Relaxed structures: F-43m BP(110) on Fm-3m NaF(100)

5 cells of BP(110) on 7 of NaF(100), with [1-10] along [011]; the film is strained by +0.4% and −0.6% in the plane and +0.3% along its normal. The learned potential PET-MAD placed the film on the substrate, for up to three pairs of terminations. DFT then relaxed up to 6 Å on each side of the interface, with the rest of the substrate held and the rest of the film rigid, and the same atoms of each slab alone.

The interface (70 B, 56 F, 56 Na and 70 P atoms), relaxed in r2SCAN+rVV10:
252
Lattice="3.2144 0 0 0 22.5007 0 0 0 53.76" pbc="T T F"
F 0.002 -0.002 6.819
F 0.002 3.213 6.819
F 0.002 6.427 6.819
F 0.002 9.641 6.819
F 0.002 12.856 6.819
F 0.002 16.07 6.819
F 0.002 19.285 6.819
Na 1.608 1.605 6.855
Na 1.608 4.819 6.855
Na 1.608 8.033 6.855
Na 1.608 11.248 6.855
Na 1.608 14.462 6.855
Na 1.608 17.676 6.855
Na 1.608 20.891 6.855
Na 0.006 0.003 9.129
F 1.615 1.611 9.135
Na 0.006 3.217 9.129
F 1.615 4.825 9.135
Na 0.006 6.432 9.129
F 1.615 8.04 9.135
Na 0.006 9.646 9.129
F 1.615 11.254 9.135
Na 0.006 12.86 9.129
F 1.615 14.468 9.135
Na 0.006 16.075 9.129
F 1.615 17.683 9.135
Na 0.006 19.289 9.129
F 1.615 20.897 9.135
F 0 0 11.424
Na 1.607 1.607 11.424
F 0 3.214 11.424
Na 1.607 4.822 11.424
F 0 6.429 11.424
Na 1.607 8.036 11.424
F 0 9.643 11.424
Na 1.607 11.25 11.424
F 0 12.858 11.424
Na 1.607 14.465 11.424
F 0 16.072 11.424
Na 1.607 17.679 11.424
F 0 19.286 11.424
Na 1.607 20.893 11.424
Na 0 0 13.697
F 1.607 1.607 13.697
Na 0 3.214 13.697
F 1.607 4.822 13.697
Na 0 6.429 13.697
F 1.607 8.036 13.697
Na 0 9.643 13.697
F 1.607 11.25 13.697
Na 0 12.858 13.697
F 1.607 14.465 13.697
Na 0 16.072 13.697
F 1.607 17.679 13.697
Na 0 19.286 13.697
F 1.607 20.893 13.697
F 0 0 15.969
Na 1.607 1.607 15.969
F 0 3.214 15.969
Na 1.607 4.822 15.969
F 0 6.429 15.969
Na 1.607 8.036 15.969
F 0 9.643 15.969
Na 1.607 11.25 15.969
F 0 12.858 15.969
Na 1.607 14.465 15.969
F 0 16.072 15.969
Na 1.607 17.679 15.969
F 0 19.286 15.969
Na 1.607 20.893 15.969
Na 3.212 0 18.247
F 1.605 1.612 18.245
F 1.605 11.25 18.244
Na 3.212 12.863 18.25
Na 3.212 3.222 18.261
F 1.605 4.827 18.269
Na 3.212 6.429 18.275
F 1.605 8.032 18.266
Na 3.212 9.639 18.255
F 1.605 14.473 18.257
Na 3.212 16.077 18.273
F 1.605 17.679 18.274
Na 3.212 19.282 18.268
F 1.605 20.889 18.253
F 3.21 -0.001 20.511
Na 1.603 1.614 20.523
F 3.21 3.222 20.545
F 3.21 9.64 20.532
Na 1.603 11.256 20.519
F 3.21 12.862 20.516
Na 1.603 20.897 20.54
Na 1.603 4.822 20.582
F 3.21 6.432 20.584
Na 1.603 8.037 20.571
Na 1.603 14.47 20.552
F 3.21 16.079 20.578
Na 1.603 17.676 20.592
F 3.21 19.284 20.564
Na 3.208 0.013 22.773
F 1.6 1.597 22.778
Na 3.208 3.18 22.842
Na 3.208 9.679 22.799
F 1.601 11.271 22.781
Na 3.208 12.84 22.787
F 1.601 14.432 22.827
Na 3.208 19.324 22.842
F 1.601 20.932 22.828
F 1.601 4.792 22.892
Na 3.208 6.446 22.883
F 1.601 8.068 22.891
Na 3.208 16.052 22.893
F 1.601 17.678 22.926
P 3.194 1.073 25.803
P 3.194 5.567 25.798
P 3.194 10.05 25.82
P 3.194 14.586 25.787
P 3.194 19.049 25.814
B 1.587 0.126 26.269
B 1.587 4.623 26.262
B 1.587 9.103 26.271
B 1.587 13.641 26.261
B 1.587 18.104 26.266
B 3.194 2.129 27.54
P 1.587 3.228 27.545
B 3.194 6.612 27.545
P 1.587 7.71 27.546
B 3.193 11.136 27.529
P 1.586 12.237 27.537
B 3.194 15.617 27.548
P 1.587 16.715 27.548
B 3.194 20.123 27.534
P 1.587 21.223 27.538
P 3.193 0.997 29.144
P 3.193 10.001 29.138
P 3.193 18.996 29.142
B 1.586 4.371 29.168
P 3.193 5.491 29.151
B 1.586 8.877 29.157
B 1.586 13.373 29.166
P 3.193 14.493 29.151
B 1.586 17.873 29.162
B 1.586 22.375 29.16
B 3.193 2.114 30.758
P 1.586 3.237 30.761
B 3.193 6.617 30.757
P 1.586 7.742 30.756
B 3.193 11.114 30.756
P 1.586 12.237 30.759
B 3.193 15.617 30.759
P 1.586 16.74 30.759
B 3.193 20.115 30.755
P 1.586 21.24 30.757
P 3.193 0.991 32.362
B 1.586 4.366 32.362
P 3.193 5.491 32.362
B 1.586 8.866 32.362
P 3.193 9.991 32.362
B 1.586 13.366 32.362
P 3.193 14.491 32.362
B 1.586 17.866 32.362
P 3.193 18.991 32.362
B 1.586 22.366 32.362
B 3.193 2.116 33.966
P 1.586 3.241 33.966
B 3.193 6.616 33.966
P 1.586 7.741 33.966
B 3.193 11.116 33.966
P 1.586 12.241 33.966
B 3.193 15.616 33.966
P 1.586 16.741 33.966
B 3.193 20.116 33.966
P 1.586 21.241 33.966
P 3.193 0.991 35.571
B 1.586 4.366 35.571
P 3.193 5.491 35.571
B 1.586 8.866 35.571
P 3.193 9.991 35.571
B 1.586 13.366 35.571
P 3.193 14.491 35.571
B 1.586 17.866 35.571
P 3.193 18.991 35.571
B 1.586 22.366 35.571
B 3.193 2.116 37.175
P 1.586 3.241 37.175
B 3.193 6.616 37.175
P 1.586 7.741 37.175
B 3.193 11.116 37.175
P 1.586 12.241 37.175
B 3.193 15.616 37.175
P 1.586 16.741 37.175
B 3.193 20.116 37.175
P 1.586 21.241 37.175
P 3.193 0.991 38.78
B 1.586 4.366 38.78
P 3.193 5.491 38.78
B 1.586 8.866 38.78
P 3.193 9.991 38.78
B 1.586 13.366 38.78
P 3.193 14.491 38.78
B 1.586 17.866 38.78
P 3.193 18.991 38.78
B 1.586 22.366 38.78
B 3.193 2.116 40.385
P 1.586 3.241 40.385
B 3.193 6.616 40.385
P 1.586 7.741 40.385
B 3.193 11.116 40.385
P 1.586 12.241 40.385
B 3.193 15.616 40.385
P 1.586 16.741 40.385
B 3.193 20.116 40.385
P 1.586 21.241 40.385
P 3.193 0.991 41.989
B 1.586 4.366 41.989
P 3.193 5.491 41.989
B 1.586 8.866 41.989
P 3.193 9.991 41.989
B 1.586 13.366 41.989
P 3.193 14.491 41.989
B 1.586 17.866 41.989
P 3.193 18.991 41.989
B 1.586 22.366 41.989
B 3.195 2.119 43.584
P 1.588 3.245 43.598
B 3.195 6.619 43.584
P 1.588 7.745 43.598
B 3.195 11.12 43.584
P 1.588 12.245 43.598
B 3.195 15.62 43.584
P 1.588 16.745 43.598
B 3.195 20.12 43.584
P 1.588 21.246 43.598
P 3.197 0.967 45.198
B 1.59 4.366 45.22
P 3.197 5.467 45.198
B 1.59 8.866 45.22
P 3.197 9.967 45.198
B 1.59 13.366 45.22
P 3.197 14.467 45.198
B 1.59 17.866 45.22
P 3.197 18.967 45.198
B 1.59 22.367 45.22
B 3.196 2.359 46.476
B 3.196 6.859 46.476
B 3.196 11.359 46.476
B 3.196 15.859 46.476
B 3.196 20.359 46.476
P 1.59 3.293 46.945
P 1.59 7.793 46.945
P 1.59 12.293 46.945
P 1.59 16.793 46.945
P 1.59 21.294 46.945

The strained slab of F-43m BP(110) alone (70 B and 70 P atoms), relaxed in r2SCAN+rVV10:
140
Lattice="3.2144 0 0 0 22.5007 0 0 0 34.56" pbc="T T F"
P 3.19 1.068 6.701
P 3.189 5.569 6.702
P 3.189 10.069 6.702
P 3.189 14.569 6.701
P 3.189 19.069 6.701
B 1.583 0.129 7.179
B 1.582 4.629 7.18
B 1.582 9.129 7.179
B 1.582 13.629 7.179
B 1.582 18.13 7.179
B 3.189 2.127 8.44
P 1.582 3.227 8.449
B 3.19 6.628 8.44
P 1.582 7.727 8.449
B 3.189 11.128 8.44
P 1.582 12.228 8.45
B 3.189 15.628 8.44
P 1.582 16.728 8.449
B 3.19 20.128 8.44
P 1.582 21.228 8.449
P 3.189 1 10.049
P 3.189 5.501 10.049
P 3.189 10.001 10.049
P 3.189 14.502 10.048
P 3.189 19.002 10.049
B 1.582 4.379 10.068
B 1.582 8.88 10.068
B 1.582 13.38 10.069
B 1.582 17.88 10.068
B 1.582 22.38 10.068
B 3.188 2.122 11.661
P 1.581 3.246 11.664
B 3.188 6.623 11.661
P 1.581 7.746 11.664
B 3.188 11.123 11.661
P 1.581 12.246 11.664
B 3.188 15.623 11.661
P 1.581 16.747 11.664
B 3.188 20.123 11.661
P 1.581 21.247 11.664
P 3.188 0.999 13.266
B 1.581 4.374 13.266
P 3.188 5.499 13.266
B 1.581 8.874 13.266
P 3.188 9.999 13.266
B 1.581 13.374 13.266
P 3.188 14.499 13.266
B 1.581 17.874 13.266
P 3.188 18.999 13.266
B 1.581 22.374 13.266
B 3.188 2.124 14.87
P 1.581 3.249 14.87
B 3.188 6.624 14.87
P 1.581 7.749 14.87
B 3.188 11.124 14.87
P 1.581 12.249 14.87
B 3.188 15.624 14.87
P 1.581 16.749 14.87
B 3.188 20.124 14.87
P 1.581 21.249 14.87
P 3.188 0.999 16.475
B 1.581 4.374 16.475
P 3.188 5.499 16.475
B 1.581 8.874 16.475
P 3.188 9.999 16.475
B 1.581 13.374 16.475
P 3.188 14.499 16.475
B 1.581 17.874 16.475
P 3.188 18.999 16.475
B 1.581 22.374 16.475
B 3.188 2.124 18.08
P 1.581 3.249 18.08
B 3.188 6.624 18.08
P 1.581 7.749 18.08
B 3.188 11.124 18.08
P 1.581 12.249 18.08
B 3.188 15.624 18.08
P 1.581 16.749 18.08
B 3.188 20.124 18.08
P 1.581 21.249 18.08
P 3.188 0.999 19.684
B 1.581 4.374 19.684
P 3.188 5.499 19.684
B 1.581 8.874 19.684
P 3.188 9.999 19.684
B 1.581 13.374 19.684
P 3.188 14.499 19.684
B 1.581 17.874 19.684
P 3.188 18.999 19.684
B 1.581 22.374 19.684
B 3.188 2.124 21.289
P 1.581 3.249 21.289
B 3.188 6.624 21.289
P 1.581 7.749 21.289
B 3.188 11.124 21.289
P 1.581 12.249 21.289
B 3.188 15.624 21.289
P 1.581 16.749 21.289
B 3.188 20.124 21.289
P 1.581 21.249 21.289
P 3.188 0.999 22.893
B 1.581 4.374 22.893
P 3.188 5.499 22.893
B 1.581 8.874 22.893
P 3.188 9.999 22.893
B 1.581 13.374 22.893
P 3.188 14.499 22.893
B 1.581 17.874 22.893
P 3.188 18.999 22.893
B 1.581 22.374 22.893
B 3.19 2.127 24.488
P 1.583 3.253 24.502
B 3.19 6.627 24.488
P 1.583 7.753 24.502
B 3.19 11.127 24.488
P 1.583 12.253 24.502
B 3.19 15.627 24.488
P 1.583 16.753 24.502
B 3.19 20.128 24.488
P 1.583 21.253 24.502
P 3.192 0.975 26.102
B 1.584 4.374 26.124
P 3.192 5.475 26.102
B 1.584 8.874 26.124
P 3.192 9.975 26.102
B 1.584 13.374 26.124
P 3.192 14.475 26.102
B 1.584 17.874 26.124
P 3.192 18.975 26.102
B 1.584 22.374 26.124
B 3.191 2.367 27.38
B 3.191 6.867 27.38
B 3.191 11.367 27.38
B 3.191 15.867 27.38
B 3.191 20.367 27.38
P 1.584 3.301 27.849
P 1.584 7.801 27.849
P 1.584 12.301 27.849
P 1.584 16.801 27.849
P 1.584 21.301 27.849
